Relaxed surfaces of Na3Au2Pb (Fmm2)

Miller indices refer to the conventional cell with roughly a = 5.8 Å, b = 10.2 Å, c = 10.1 Å. A slab's termination, or an adsorbate's site, needn't be the most stable one. Unless it was free, the lattice is the bulk crystal's, which may come from another functional.

A (010) slab (6 Au, 9 Na and 3 Pb atoms), relaxed in r2SCAN with the first 6 atoms held:
18
Lattice="5.7068 0 0 -2.8534 5.0088 0 0 0 28.3594" pbc="T T F"
Na 2.853 3.396 12.468
Au 1.427 0.911 13.362
Au 4.28 0.911 13.362
Na 0 3.396 14.257
Pb 2.853 1.632 15.891
Na 2.853 5.002 15.891
Na 0 3.3 7.227
Au 1.445 0.786 8.328
Au 4.261 0.786 8.328
Na 2.853 3.283 9.142
Na 0 4.915 10.833
Pb 0 1.553 10.896
Na 0 3.408 17.598
Au 1.457 0.946 18.376
Au 4.25 0.946 18.376
Na 2.853 3.391 19.66
Pb 0 1.6 20.672
Na 0 4.962 20.999

A (010) slab (12 Au, 18 Na and 6 Pb atoms), relaxed in r2SCAN with the first 16 atoms held:
36
Lattice="5.7645 0 0 -0.1148 9.9173 0 0 0 29.9937" pbc="T T F"
Na 1.406 2.483 12.468
Pb 4.243 4.151 12.468
Na 4.231 7.441 12.468
Pb 1.303 9.109 12.468
Na 4.363 0.798 14.102
Na 1.424 5.757 14.102
Au 1.498 0.789 14.997
Au 2.91 3.268 14.997
Au 4.322 5.747 14.997
Au -0.03 8.227 14.997
Na 0.011 3.278 15.891
Na 2.836 8.236 15.891
Na 5.759 0.003 17.526
Pb 2.831 1.671 17.526
Na 2.819 4.962 17.526
Pb 5.655 6.63 17.526
Na 2.662 5.163 7.481
Pb 5.545 6.765 7.724
Na 2.794 8.429 8.666
Na 5.687 3.265 8.833
Au 2.782 3.277 9.907
Au 1.415 0.927 9.967
Au 4.267 5.663 9.953
Au 0.004 8.378 9.958
Na 1.377 5.834 10.744
Na 4.276 0.846 10.822
Na 5.691 3.33 19.242
Na 2.742 8.271 19.167
Au 2.805 3.163 20.034
Au 4.34 5.87 20.044
Au 5.644 8.332 20.027
Au 1.338 0.774 20.098
Na 4.242 0.758 21.159
Na 1.357 5.909 21.318
Pb 4.08 4.232 22.267
Na 1.207 2.64 22.521

A (001) slab (6 Au, 9 Na and 3 Pb atoms), relaxed in r2SCAN with the first 6 atoms held:
18
Lattice="5.7068 0 0 -2.8534 5.0579 0 0 0 28.2403" pbc="T T F"
Na 2.853 0 12.419
Au -1.427 2.529 13.336
Au 1.427 2.529 13.336
Pb 0 0 14.058
Na 2.853 1.634 15.822
Na 0 3.424 15.822
Na 0 0 7.296
Au -1.427 2.529 8.35
Au 1.427 2.529 8.35
Pb 2.853 0 9.024
Na 0 1.649 10.789
Na 2.853 3.409 10.789
Na 0 0 17.45
Au -1.427 2.529 18.317
Au 1.427 2.529 18.317
Pb 2.853 0 19.305
Na 0 1.612 20.708
Na 2.853 3.445 20.708

A (021) slab (10 Au, 15 Na and 5 Pb atoms), relaxed in r2SCAN with the first 8 atoms held:
30
Lattice="5.7068 0 0 -2.8534 11.222 0 0 0 24.5888" pbc="T T F"
Pb 0 5.928 10.406
Na 0 8.936 11.925
Na 2.853 1.488 12
Au 1.427 4.144 12.339
Au 4.28 4.144 12.339
Na 2.853 6.766 12.66
Pb 2.853 10.399 12.664
Na 0 2.185 14.183
Na 0 4.015 7.324
Na 0 0.137 7.452
Au -1.473 6.526 7.921
Au 1.473 6.526 7.921
Na 0 9.129 7.951
Pb 2.853 1.327 8.272
Na 2.853 4.41 9.619
Na 2.853 8.268 9.809
Au -1.438 10.895 10.111
Au 1.438 10.895 10.111
Na 0 2.336 10.314
Na 0 5.931 14.313
Au -1.462 8.663 14.586
Au 1.462 8.663 14.586
Pb 2.853 3.692 14.865
Na 0 11.186 15.083
Na 2.853 6.664 16.417
Au 1.396 1.922 16.731
Au 4.311 1.922 16.731
Pb 0 8.099 16.924
Na 2.853 10.365 17.009
Na 0 4.451 17.369

A (111) slab (8 Au, 12 Na and 4 Pb atoms), relaxed in r2SCAN with the first 12 atoms held:
24
Lattice="5.8073 0 0 -1.402 5.5914 0 0 0 31.1912" pbc="T T F"
Na 3.025 5.115 11.862
Au 4.505 2.498 12.265
Pb 1.601 1.852 12.585
Na 0.199 4.425 14.083
Au 3.103 3.602 14.491
Na 4.583 1.019 14.876
Na 1.623 1.733 16.315
Au 1.701 4.707 16.717
Pb 4.604 4.061 17.038
Na 4.604 1.042 18.536
Au 1.701 0.22 18.943
Na 1.779 3.229 19.329
Na 0.15 2.823 7.212
Au 1.849 0.217 7.927
Pb 3.332 5.337 8.063
Na 3.087 2.312 9.539
Au 0.111 1.382 10.052
Na 0.151 4.36 10.386
Na 4.603 4.02 20.773
Au 0.212 1.364 21.167
Pb 3.064 0.747 21.478
Na 1.665 3.335 23.115
Au 4.593 2.673 23.311
Na -1.322 5.588 23.877
